Relaxed structures from a DFT study of an O vacancy near the interface of amorphous Al2O3 on amorphous InGaZnO4

They can include metastable forms and reference structures, such as a clean host or a free molecule. Learned potentials proposed many of the starting structures, and made any amorphous part.

A periodic cell (Al52Ga20In20O157Zn20), relaxed in r2SCAN:
269
Lattice="11 0 0 0 11 0 0 0 25.6374" pbc="T T T"
O 7.62 9.353 0.131
O 0.237 9.913 0.189
O 5.535 7.255 0.328
In 2.601 4.004 0.519
Zn 3.523 0.605 0.693
Ga 8.292 3.247 0.786
Ga 5.708 5.47 0.943
O 1.392 7.597 0.964
O 8.963 4.95 1.111
In 10.938 6.048 1.089
In 3.519 7.632 1.069
In 9.421 8.99 1.118
Zn 6.843 10.8 1.081
O 3.873 5.445 1.235
O 6.264 3.126 1.254
O 3.261 9.886 1.615
O 3.117 2.262 1.658
O 0.44 0.851 1.756
Zn 0.065 2.83 1.813
Zn 1.388 9.929 1.872
O 9.201 2.28 2.061
O 0.993 4.476 2.089
O 8.574 10.507 2.423
O 5.644 0.242 2.482
O 9.625 7.352 2.467
Ga 5.772 2.071 2.644
O 6.385 5.643 2.724
Zn 8.403 5.707 2.917
Ga 10.12 0.391 2.999
O 4.304 7.744 3.048
O 0.189 9.696 3.407
Ga 2.801 2.045 3.475
O 1.072 6.704 3.619
In 4.145 9.893 3.588
O 7.096 2.033 3.921
O 4.556 2.711 3.89
Zn 8.825 2.824 3.905
Zn 5.008 4.736 3.913
Ga 10.699 7.897 3.929
Ga 1.324 4.874 3.951
O 2.764 0.386 4.215
O 1.406 2.98 4.172
O 9.358 4.592 4.27
Zn 2.888 7.097 4.258
In 6.02 7.362 4.348
In 7.3 10.89 4.349
O 3.193 5.143 4.517
O 10.054 1.355 4.569
O 5.889 9.415 4.619
Zn 1.395 10.124 4.991
O 7.91 6.948 5.053
O 2.849 8.829 5.107
Ga 5.721 2.487 5.539
O 6.19 4.294 5.464
O 8.736 10.05 5.584
Zn 0.172 2.941 5.706
O 10.655 8.098 5.726
O 0.88 4.934 5.886
In 8.299 5.06 5.993
O 6.574 0.965 6.075
O 4.951 6.807 6.114
In 2.821 4.183 6.47
In 9.787 0.525 6.582
O 4.138 2.429 6.596
In 8.688 8.244 6.671
Zn 0.301 6.554 6.756
O 0.833 10.749 6.758
In 3.836 8.336 6.929
Zn 2.748 0.951 7.037
O 9.741 2.65 7.044
O 1.532 2.582 7.168
O 4.13 10.42 7.327
Zn 5.666 5.445 7.369
O 9.426 6.314 7.437
O 1.735 7.698 7.638
O 7.406 4.441 7.783
O 7.022 8.832 7.846
In 6.338 10.836 7.762
Ga 0.813 9.313 7.947
O 4.034 4.564 8.136
O 8.422 0.432 8.218
In 8.071 2.57 8.513
Ga 4.389 2.718 8.574
O 10.107 9.051 8.649
O 6.055 1.902 8.685
In 0.234 3.099 8.786
Zn 8.491 5.538 9.047
O 3.295 1.198 9.088
O 4.186 8.336 9.051
Ga 3.84 10.231 9.241
O 5.976 6.125 9.271
O 1.938 9.789 9.394
O 10.893 1.185 9.581
Zn 2.265 7.612 9.599
O 9.416 3.845 9.653
In 6.303 8.16 9.68
O 5.628 10.426 9.916
O 1.69 3.936 10.007
Zn 1.616 0.588 10.053
In 9.324 10.963 10.085
Ga 9.99 7.92 10.172
Ga 4.682 5.276 10.251
O 8.328 7.078 10.272
O 4.544 3.407 10.421
O 0.508 6.966 10.432
Zn 6.068 1.368 10.589
O 8.024 1.558 10.632
O 3.214 6.387 10.757
Ga 2.868 3.037 11.192
O 9.762 9.376 11.361
In 1.218 5.355 11.609
O 2.184 1.419 11.665
In 9.216 2.898 11.675
O 3.436 9.313 11.784
O 5.449 5.898 11.988
Zn 7.533 6.268 11.959
Ga 4.258 7.473 11.957
O 5.944 8.448 11.983
O 5.197 1.219 12.274
O 10.992 3.674 12.259
Zn 5.083 10.307 12.255
O 8.14 4.536 12.429
O 2.811 4.228 12.575
O 10.105 1.074 12.742
Ga 0.928 1.295 12.971
Ga 9.825 8.938 13.157
O 8.359 7.71 13.295
Ga 2.328 9.101 13.253
Zn 4.381 4.873 13.373
O 0.586 8.288 13.444
O 3.279 7.343 13.495
Ga 5.937 2.03 13.692
O 0.589 5.626 13.675
O 7.782 2.178 13.824
Ga 6.737 8.431 13.763
O 1.58 10.764 13.791
Al 0.088 3.991 14.033
O 6.322 10.186 14.048
O 5.877 3.84 14.057
Al 7.775 4.035 14.069
O 0.973 2.483 14.342
Al 0.698 7.005 14.672
O 9.531 9.935 14.666
In 9.334 1.058 14.762
O 9.479 3.798 14.849
O 7.507 5.548 15.067
O 3.166 9.251 15.08
O 5.764 7.588 15.219
O 4.147 5.693 15.335
Al 3.684 7.512 15.29
O 5.34 1.43 15.383
Al 1.983 10.484 15.492
Al 6.234 10.92 15.636
O 10.292 7.269 15.691
O 3.104 3.395 15.816
Al 5.846 5.667 15.791
O 2.027 6.786 15.772
Al 8.716 6.504 15.986
Al 1.451 2.522 16.061
O 0.716 4.264 16.11
Al 2.5 5.05 16.077
O 7.85 0.33 16.237
Al 9.881 9.005 16.177
O 2.287 0.985 16.278
O 8.209 8.219 16.345
O 0.58 9.698 16.289
Al 4.641 2.768 16.371
O 10.577 1.871 16.515
Al 9.879 3.591 16.646
O 5.77 4.098 16.777
O 5.603 9.752 16.791
Al 6.539 8.183 16.899
O 8.996 5.179 17.187
O 8.111 2.852 17.255
O 4.02 7.67 17.3
O 6.656 6.358 17.383
Al 7.312 4.382 17.587
Al 7.911 1.193 17.76
Al 4.259 9.314 17.819
O 2.842 10.223 17.771
O 4.334 1.958 17.903
O 2.586 5.197 17.87
O 1.598 2.571 18.049
Al 1.114 9.63 17.963
Al 2.695 1.076 18.095
Al 2.778 6.876 18.308
O 10.168 9.126 18.317
O 10.386 3.539 18.479
O 1.425 7.99 18.457
Al 10.914 1.784 18.553
Al 1.209 4.288 18.637
O 6.508 0.574 18.692
O 9.334 0.835 18.735
O 6.77 8.489 18.696
O 0.886 0.182 18.788
O 0.208 5.785 18.888
Al 9.521 5.081 19.115
Al 7.247 6.785 19.125
Al 10.741 7.497 19.08
O 7.531 4.772 19.317
O 9.004 6.871 19.273
Al 5.13 1.564 19.438
O 4.599 9.36 19.63
Al 9.517 10.292 19.552
Al 6.418 9.958 19.742
O 3.376 0.959 19.886
O 3.474 6.741 19.961
O 0.457 1.887 20.38
O 5.985 2.855 20.443
O 1.89 4.188 20.389
O 6.006 6.405 20.38
O 8.031 10.169 20.45
Al 1.006 0.191 20.649
Al 4.869 7.759 20.75
Al 6.286 4.668 20.805
O 9.898 4.747 20.843
O 0.157 7.696 20.792
Al 3.807 10.533 20.849
O 5.57 0.37 20.935
O 2.17 9.772 20.85
O 10.49 10.332 20.983
Al 2.953 5.447 21.07
O 6.212 8.809 21.436
Al 1.194 2.966 21.496
Al 10.955 6.073 21.535
Al 6.64 1.71 21.703
Al 1.686 8.169 21.696
O 4.407 4.651 21.804
O 1.714 6.274 22.023
O 3.655 8.142 22.076
Al 7.619 9.612 22.067
O 8.348 2.201 22.169
Al 9.15 3.88 22.205
O 7.394 4.685 22.203
O 1.039 0.424 22.468
O 2.664 2.49 22.514
O 10.996 3.449 22.685
Al 10.64 10.2 22.773
O 9.935 6.231 22.896
O 9.057 9.1 22.916
O 3.824 10.811 22.928
O 7.18 0.149 23.015
Al 4.166 3.326 22.964
O 5.548 2.123 23.098
O 0.767 8.817 23.212
Al 2.401 0.923 23.34
Al 3.886 9.009 23.551
Al 8.51 1.277 23.722
Al 9.33 7.56 23.726
Al 5.502 0.184 23.755
Al 7.607 5.237 23.887
O 9.974 0.376 24.052
O 9.041 4.167 24.068
O 7.638 7.027 24.127
O 5.521 9.343 24.105
Al 10.797 3.878 24.376
O 4.096 3.36 24.724
O 2.834 8.513 24.788
O 2.021 0.812 25.004
O 6.403 4.599 24.988
Al 6.577 8.196 24.987
Al 1.01 8.443 25.013
O 7.658 2.05 25.062
Al 5.821 2.721 25.131
O 0.975 4.944 25.098
O 10.235 7.645 25.23
O 5.306 0.871 25.368
O 10.826 2.489 25.438
Al 0.267 0.746 25.493

A periodic cell (Al52Ga20In20O157Zn20, charge +1, net moment 1 μB), relaxed in r2SCAN:
269
Lattice="11 0 0 0 11 0 0 0 25.6374" pbc="T T T"
O 7.59 9.289 0.232
O 0.284 9.964 0.218
O 5.585 7.107 0.282
Ga 8.249 3.523 0.416
In 2.648 3.984 0.468
Zn 3.515 0.572 0.715
Zn 6.732 10.818 0.908
Ga 5.778 5.33 0.961
In 0.037 6.085 0.997
In 3.615 7.544 1.032
O 1.451 7.708 1.034
In 9.443 9.04 1.101
O 6.034 3.178 1.186
O 3.934 5.382 1.305
O 3.087 2.251 1.626
O 3.352 9.835 1.595
O 0.296 0.981 1.729
Zn 0.007 2.91 1.658
Zn 1.478 9.665 1.827
O 9.092 2.997 1.886
O 0.945 4.512 2.127
O 9.68 7.298 2.438
O 5.722 0.248 2.456
O 8.731 10.531 2.478
Ga 5.844 2.086 2.601
O 6.521 5.601 2.727
O 4.391 7.726 3.031
Ga 10.312 0.279 3.105
Zn 8.419 5.929 3.294
Ga 2.852 2.051 3.442
O 0.341 9.664 3.422
In 4.238 9.893 3.543
O 1.176 6.732 3.622
O 7.185 2.007 3.845
Zn 8.856 2.872 3.778
O 4.62 2.688 3.868
Zn 5.085 4.714 3.897
Ga 1.39 4.892 3.928
Ga 10.786 7.873 3.91
O 2.823 0.367 4.122
O 1.584 3.025 4.288
Zn 2.978 7.097 4.257
In 7.389 10.895 4.279
O 9.408 4.594 4.366
In 6.014 7.369 4.397
O 10.105 1.42 4.529
O 3.277 5.16 4.5
O 5.979 9.421 4.582
Zn 1.538 10.145 5.009
O 7.909 6.888 5.062
O 2.954 8.83 5.094
Ga 5.714 2.446 5.529
O 6.236 4.239 5.474
O 8.804 10.069 5.576
Zn 0.146 2.993 5.667
O 10.637 8.041 5.693
O 0.915 4.952 5.86
O 6.603 0.939 6.02
In 8.32 4.959 6.09
O 4.987 6.813 6.156
In 2.822 4.098 6.38
In 9.801 0.574 6.585
O 4.127 2.357 6.569
In 8.725 8.252 6.686
O 0.846 10.739 6.725
Zn 0.308 6.535 6.755
O 9.679 2.704 7.004
In 3.837 8.322 6.955
Zn 2.717 0.944 7.082
O 1.484 2.563 7.157
O 4.123 10.412 7.325
Zn 5.636 5.436 7.423
O 9.43 6.287 7.449
O 1.74 7.702 7.613
In 6.341 10.823 7.719
O 7.022 8.809 7.819
O 7.368 4.444 7.863
Ga 0.816 9.313 7.931
O 3.997 4.52 8.053
O 8.424 0.427 8.213
In 8.05 2.557 8.541
Ga 4.38 2.72 8.559
O 10.099 9.004 8.57
O 6.037 1.881 8.661
In 0.231 3.087 8.789
O 3.288 1.191 9.101
Zn 8.512 5.517 9.088
O 4.168 8.335 9.066
Ga 3.843 10.231 9.241
O 5.913 6.128 9.307
O 10.904 1.114 9.442
O 1.929 9.777 9.381
Zn 2.25 7.597 9.594
O 9.422 3.814 9.658
In 6.287 8.162 9.679
O 5.651 10.407 9.861
O 1.687 3.896 10.009
Zn 1.599 0.563 10.068
Ga 9.98 7.901 10.113
In 9.322 10.993 10.105
Ga 4.681 5.271 10.35
O 8.308 7.079 10.251
O 4.53 3.405 10.399
O 0.484 6.926 10.377
Zn 6.046 1.32 10.574
O 8.003 1.562 10.622
O 3.19 6.389 10.775
Ga 2.866 2.995 11.197
O 9.763 9.361 11.294
In 1.206 5.326 11.594
O 2.159 1.383 11.675
In 9.176 2.887 11.719
O 3.4 9.335 11.811
O 5.425 5.905 12.036
Zn 7.514 6.281 11.972
Ga 4.225 7.487 11.976
O 5.906 8.456 11.973
O 5.184 1.212 12.264
O 10.96 3.665 12.253
Zn 5.03 10.307 12.343
O 8.096 4.538 12.414
O 2.82 4.209 12.551
O 10.089 1.037 12.693
Ga 0.91 1.246 12.996
Ga 9.802 8.917 13.092
O 8.315 7.725 13.239
Ga 2.295 9.103 13.291
Zn 4.35 4.861 13.421
O 0.553 8.265 13.407
O 3.252 7.347 13.508
O 0.601 5.599 13.638
Ga 5.923 2.014 13.698
O 7.778 2.168 13.783
Ga 6.699 8.416 13.772
O 1.514 10.73 13.866
Al 0.069 3.981 14.039
O 5.862 3.817 14.054
Al 7.743 4.04 14.066
O 6.269 10.171 14.061
O 0.951 2.468 14.323
Al 0.67 6.974 14.635
O 9.494 9.922 14.589
In 9.312 1.048 14.757
O 9.444 3.802 14.834
O 7.469 5.55 15.06
O 3.117 9.229 15.108
O 5.748 7.582 15.235
O 4.125 5.679 15.335
Al 3.645 7.494 15.313
O 5.323 1.419 15.387
O 10.228 7.225 15.6
Al 1.921 10.429 15.589
Al 6.202 10.904 15.659
O 3.071 3.376 15.811
Al 5.821 5.651 15.824
O 1.98 6.767 15.754
Al 8.676 6.466 16.018
Al 9.835 8.957 16.049
Al 1.408 2.504 16.054
O 0.68 4.248 16.069
Al 2.461 5.034 16.068
O 7.835 0.292 16.234
O 2.225 0.968 16.29
Al 4.597 2.741 16.391
O 8.198 8.206 16.363
O 0.478 9.645 16.364
O 10.536 1.855 16.471
Al 9.834 3.561 16.642
O 5.734 4.072 16.796
O 5.565 9.734 16.808
Al 6.52 8.172 16.924
O 8.078 2.811 17.234
O 8.951 5.14 17.198
O 3.974 7.641 17.283
O 6.645 6.336 17.398
Al 7.277 4.323 17.629
O 2.74 10.163 17.73
Al 7.899 1.157 17.768
O 2.568 5.189 17.845
Al 4.189 9.292 17.797
O 4.266 1.902 17.904
Al 2.615 1.031 18.106
O 1.554 2.565 18.054
Al 1.002 9.569 18.068
Al 2.762 6.851 18.34
O 10.344 3.507 18.473
Al 10.895 1.79 18.612
Al 1.213 4.289 18.64
O 1.42 7.953 18.609
O 10.21 9.078 18.55
O 6.482 0.563 18.691
O 9.329 0.825 18.748
O 6.762 8.458 18.707
O 0.868 0.202 18.826
O 0.181 5.748 18.849
Al 9.521 5.053 19.122
Al 7.236 6.755 19.151
O 8.974 6.805 19.318
Al 10.72 7.425 19.267
Al 5.06 1.519 19.438
O 7.503 4.686 19.361
O 4.564 9.312 19.591
Al 9.507 10.308 19.623
Al 6.395 9.928 19.739
O 3.291 0.879 19.891
O 3.525 6.708 19.951
O 1.984 4.224 20.346
O 6.02 6.379 20.407
O 0.475 1.947 20.47
O 5.87 2.806 20.477
O 8.002 10.169 20.453
Al 1.019 0.222 20.691
Al 4.889 7.743 20.732
Al 3.752 10.425 20.836
O 5.481 0.291 20.89
Al 6.208 4.642 20.868
O 9.894 4.639 20.852
O 2.091 9.719 20.867
O 0.067 7.438 21.008
O 10.482 10.39 21.044
Al 3.004 5.475 21.1
O 6.22 8.795 21.421
Al 1.35 3.03 21.509
Al 6.551 1.557 21.661
Al 1.62 8.116 21.731
O 8.258 2.007 21.828
Al 8.844 3.685 21.842
O 4.458 4.66 21.812
Al 0.073 5.716 21.842
O 3.686 8.185 22.026
O 1.842 6.309 22.124
Al 7.618 9.617 22.076
O 7.39 4.654 22.252
O 1.07 0.439 22.51
O 2.787 2.417 22.491
O 0.577 4.061 22.68
Al 10.633 10.269 22.818
Al 4.238 3.313 22.94
O 9.082 9.134 22.924
O 3.856 10.746 22.948
O 7.142 0.127 22.974
O 5.567 2.077 23.116
O 9.796 6.022 23.099
O 0.736 8.833 23.241
Al 2.473 0.88 23.342
Al 3.928 8.954 23.541
Al 8.659 1.603 23.63
O 9.255 3.409 23.566
Al 5.531 0.102 23.745
Al 9.416 7.61 23.706
Al 8.152 5.273 23.899
O 9.988 0.488 24.064
O 7.747 7.062 24.128
O 5.55 9.272 24.146
Al 10.866 4.049 24.347
O 4.242 3.474 24.693
O 2.869 8.43 24.768
O 2.102 0.713 25.004
Al 6.625 8.113 24.991
Al 1.06 8.494 25.01
O 7.625 1.998 25.052
Al 5.833 2.612 25.086
O 6.894 4.578 25.098
O 1.168 5.086 25.118
O 10.316 7.715 25.225
O 0.204 2.592 25.321
O 5.3 0.802 25.361
Al 0.335 0.805 25.479
O 9.463 4.912 25.474

A periodic cell (Al52Ga20In20O157Zn20, charge +1, net moment 1 μB), relaxed in r2SCAN:
269
Lattice="11 0 0 0 11 0 0 0 25.6374" pbc="T T T"
O 0.154 9.927 0.237
O 7.368 9.089 0.408
In 2.632 3.976 0.524
Ga 8.885 3.086 0.555
Zn 3.427 0.6 0.652
Zn 6.474 10.683 0.887
In 10.949 6.022 1.045
O 1.367 7.578 0.95
O 9.095 4.865 1.093
Ga 5.691 5.003 1.054
In 3.477 7.588 1.05
O 5.883 3.098 1.233
In 9.318 8.949 1.179
O 3.916 5.441 1.258
O 3.243 9.882 1.632
O 3.032 2.221 1.69
O 0.474 0.843 1.769
Zn 1.37 9.908 1.857
O 1.058 4.515 2.079
O 9.341 2.251 2.152
Zn 0.265 2.771 2.187
O 5.576 0.203 2.456
O 9.644 7.294 2.498
O 8.634 10.447 2.524
Ga 5.741 2.007 2.641
O 6.438 5.593 2.691
Zn 8.461 5.59 2.856
Ga 10.146 0.386 3.03
O 4.398 7.735 2.976
O 0.234 9.675 3.428
Ga 2.835 2.009 3.518
O 1.163 6.723 3.63
In 4.17 9.886 3.58
O 7.09 1.944 3.876
O 4.57 2.68 3.922
Zn 8.784 2.777 3.933
Ga 1.377 4.893 3.938
Ga 10.747 7.87 3.916
Zn 5.069 4.707 3.976
O 1.337 2.939 4.061
Zn 2.996 7.071 4.237
O 2.809 0.381 4.313
O 9.358 4.536 4.282
In 6.09 7.368 4.336
In 7.393 10.843 4.38
O 3.234 5.096 4.511
O 10.053 1.314 4.641
O 5.933 9.413 4.603
Zn 1.425 10.063 4.994
O 7.932 6.942 5.112
O 2.925 8.799 5.083
O 6.263 4.223 5.456
Ga 5.751 2.428 5.554
Zn 0.157 2.894 5.678
O 10.697 8.062 5.708
O 8.762 10.051 5.723
O 0.906 4.894 5.841
In 8.324 5.045 6.004
O 6.684 0.965 6.112
O 4.981 6.764 6.073
In 2.836 4.158 6.47
O 4.159 2.399 6.583
In 9.831 0.495 6.743
Zn 0.354 6.526 6.733
In 8.764 8.216 6.737
O 0.889 10.712 6.753
In 3.91 8.318 6.918
Zn 2.785 0.907 6.984
O 1.542 2.556 7.118
O 9.75 2.638 7.077
O 4.2 10.396 7.306
Zn 5.688 5.446 7.401
O 9.493 6.244 7.421
O 1.813 7.651 7.6
O 7.422 4.453 7.802
O 7.033 8.786 7.847
In 6.433 10.817 7.798
Ga 0.868 9.256 7.915
O 4.047 4.545 8.104
O 8.468 0.417 8.399
In 8.074 2.575 8.541
O 10.159 8.912 8.515
Ga 4.395 2.704 8.558
O 6.061 1.901 8.675
In 0.258 3.086 8.766
O 3.313 1.174 9.045
Zn 8.537 5.544 9.049
O 4.22 8.318 9.041
Ga 3.879 10.215 9.211
O 5.972 6.115 9.293
O 10.938 1.118 9.43
O 1.974 9.754 9.365
Zn 2.289 7.588 9.583
O 9.46 3.861 9.652
In 6.319 8.154 9.694
O 5.652 10.424 9.911
Zn 1.649 0.563 10.004
O 1.681 3.949 9.998
Ga 10.005 7.949 10.122
O 8.343 7.092 10.249
Ga 4.702 5.271 10.302
In 9.377 0.191 10.41
O 4.531 3.4 10.409
O 0.514 6.976 10.419
Zn 6.021 1.397 10.587
O 7.958 1.726 10.677
O 3.218 6.379 10.763
Ga 2.853 3.051 11.188
O 9.762 9.379 11.329
O 2.167 1.424 11.618
In 1.209 5.373 11.622
In 9.188 3.05 11.691
O 3.442 9.313 11.78
O 5.441 5.898 12.011
Zn 7.522 6.353 11.972
Ga 4.254 7.476 11.969
O 5.952 8.441 11.986
O 5.189 1.217 12.28
O 0.013 3.659 12.291
Zn 5.073 10.308 12.279
O 10.081 1.025 12.52
O 8.14 4.641 12.467
O 2.8 4.226 12.582
Ga 0.894 1.288 12.906
Ga 9.828 8.949 13.14
Ga 2.317 9.104 13.243
O 8.348 7.757 13.286
Zn 4.367 4.872 13.406
O 0.574 8.292 13.427
O 3.264 7.343 13.493
Ga 5.957 2.024 13.689
O 0.544 5.643 13.659
O 7.816 2.202 13.777
Ga 6.728 8.455 13.793
O 1.551 10.772 13.756
O 5.884 3.832 14.037
Al 0.08 4.004 14.086
Al 7.753 4.076 14.086
O 6.302 10.207 14.055
O 0.825 2.388 14.348
O 9.538 9.983 14.633
In 9.344 1.094 14.748
Al 0.67 7.016 14.668
O 9.443 3.811 14.864
O 7.48 5.588 15.074
O 3.136 9.265 15.054
O 5.74 7.615 15.228
O 4.137 5.706 15.334
Al 3.659 7.532 15.297
O 5.346 1.454 15.38
Al 1.958 10.503 15.469
O 10.261 7.298 15.678
Al 6.218 10.937 15.656
O 3.08 3.396 15.779
Al 5.829 5.71 15.822
O 2.006 6.79 15.755
O 0.704 4.261 16.021
Al 8.69 6.532 16.008
Al 1.42 2.514 16.054
Al 2.485 5.056 16.064
O 7.847 0.351 16.224
Al 9.861 9.04 16.167
O 2.27 0.993 16.27
O 8.182 8.262 16.325
O 0.559 9.722 16.276
Al 4.622 2.786 16.367
O 10.543 1.882 16.532
Al 9.827 3.59 16.666
O 5.75 4.124 16.777
O 5.571 9.771 16.801
Al 6.521 8.218 16.913
O 8.974 5.195 17.192
O 8.087 2.869 17.264
O 3.995 7.686 17.304
O 6.65 6.389 17.391
Al 7.287 4.398 17.607
Al 7.9 1.201 17.762
O 2.829 10.232 17.761
O 4.315 1.979 17.899
O 2.557 5.207 17.854
Al 4.244 9.325 17.865
O 1.578 2.587 18.036
Al 1.101 9.644 17.952
Al 2.684 1.081 18.101
Al 2.754 6.887 18.317
O 10.153 9.142 18.313
O 1.407 8.006 18.449
O 10.375 3.557 18.483
Al 10.903 1.791 18.567
O 6.49 0.584 18.675
O 9.321 0.848 18.742
Al 1.195 4.304 18.654
O 6.748 8.515 18.699
O 0.881 0.184 18.798
O 0.19 5.804 18.87
Al 9.506 5.111 19.121
Al 7.231 6.815 19.146
Al 10.738 7.518 19.099
O 7.521 4.797 19.329
O 8.99 6.9 19.284
Al 5.119 1.574 19.436
Al 9.497 10.3 19.554
O 4.572 9.384 19.676
Al 6.397 9.976 19.761
O 3.372 0.963 19.887
O 3.439 6.767 19.974
O 0.457 1.884 20.381
O 5.973 2.881 20.438
O 1.873 4.222 20.391
O 5.979 6.418 20.384
O 8.018 10.188 20.459
Al 0.999 0.172 20.664
Al 6.263 4.687 20.818
O 0.178 7.688 20.813
Al 4.842 7.775 20.779
O 5.6 0.402 20.931
O 9.887 4.784 20.852
O 2.18 9.756 20.914
Al 3.799 10.587 20.948
O 10.474 10.316 20.985
Al 2.945 5.473 21.094
O 6.213 8.807 21.415
Al 1.191 2.978 21.48
Al 10.964 6.081 21.563
Al 6.637 1.746 21.702
O 4.4 4.667 21.81
Al 1.701 8.181 21.777
O 1.711 6.268 22.08
Al 7.582 9.636 22.074
O 8.347 2.218 22.177
Al 9.137 3.885 22.191
O 7.394 4.697 22.213
O 3.696 8.024 22.198
O 0.991 0.424 22.483
O 2.617 2.542 22.527
O 10.972 3.441 22.659
O 3.813 0.016 22.803
Al 10.602 10.207 22.777
O 7.153 0.185 23.006
Al 4.144 3.339 22.964
O 9.985 6.201 22.965
O 8.993 9.101 22.956
O 5.59 2.21 23.122
O 0.655 8.788 23.24
Al 2.375 0.936 23.324
Al 5.4 0.146 23.638
Al 8.467 1.269 23.716
Al 9.345 7.557 23.732
Al 7.59 5.208 23.908
Al 4.112 8.34 23.867
O 5.585 9.382 23.982
O 9.931 0.373 24.075
O 9.036 4.149 24.091
O 7.659 6.984 24.158
Al 10.823 3.906 24.321
O 4.07 3.337 24.725
O 2.731 8.661 24.81
Al 6.511 8.123 24.884
O 1.929 0.918 24.997
O 6.403 4.55 24.998
Al 0.95 8.494 25.029
O 7.683 2.02 25.139
Al 5.83 2.672 25.087
O 1.024 4.888 25.087
O 4.992 7.282 25.117
O 5.268 0.806 25.304
O 10.171 7.662 25.285
Al 0.201 0.76 25.516
O 10.619 2.523 25.452
